Relaxed surfaces of YPd3 (Pm-3m)

Miller indices refer to the conventional cell with roughly a = 4.1 Å. A slab's termination, or an adsorbate's site, needn't be the most stable one. Unless it was free, the lattice is the bulk crystal's, which may come from another functional.

A (111) slab (12 Pd and 4 Y atoms), relaxed in r2SCAN:
16
Lattice="5.7916 0 0 2.8958 5.0157 0 0 0 22.3932" pbc="T T F"
Y 0 0 7.645
Pd 2.896 0.014 7.718
Pd 1.46 2.501 7.718
Pd 4.332 2.501 7.718
Pd 1.433 0.827 10.01
Pd 4.359 0.827 10.01
Y 5.792 3.344 10.012
Pd 2.896 3.362 10.01
Y 2.896 1.672 12.381
Pd 5.792 1.654 12.383
Pd 4.328 4.189 12.383
Pd 7.255 4.189 12.383
Y 0 0 14.749
Pd 4.356 2.515 14.675
Pd 7.227 2.515 14.675
Pd 5.792 5.002 14.675

A (111) slab with O added as an adsorbate (1 O, 12 Pd and 4 Y atoms), relaxed in r2SCAN with the first 8 atoms held:
17
Lattice="5.7916 0 0 2.8958 5.0157 0 0 0 22.3932" pbc="T T F"
Y 0 0 6.395
Pd 2.896 0.014 6.468
Pd 1.46 2.501 6.468
Pd 4.332 2.501 6.468
Pd 1.433 0.827 8.76
Pd 4.359 0.827 8.76
Y 5.792 3.344 8.762
Pd 2.896 3.362 8.76
Pd 5.79 1.64 11.123
Y 2.9 1.669 11.114
Pd 7.267 4.197 11.123
Pd 4.319 4.194 11.174
Pd 7.229 2.514 13.362
Pd 4.397 2.572 13.424
Pd 5.762 4.937 13.424
Y 2.925 4.999 13.731
O 4.211 0.912 14.656

A (111) slab with O added as an adsorbate (1 O, 12 Pd and 4 Y atoms), relaxed in r2SCAN with the first 8 atoms held:
17
Lattice="5.7916 0 0 2.8958 5.0157 0 0 0 22.3932" pbc="T T F"
Y 0 0 6.395
Pd 2.896 0.014 6.468
Pd 1.46 2.501 6.468
Pd 4.332 2.501 6.468
Pd 1.433 0.827 8.76
Pd 4.359 0.827 8.76
Y 5.792 3.344 8.762
Pd 2.896 3.362 8.76
Y 2.896 1.647 11.09
Pd 5.792 1.678 11.132
Pd 4.294 4.186 11.137
Pd 7.289 4.186 11.137
Pd 2.896 0.025 13.36
Pd 1.529 2.603 13.456
Pd 4.263 2.603 13.456
Y 5.792 0.053 13.666
O 5.792 1.892 14.643
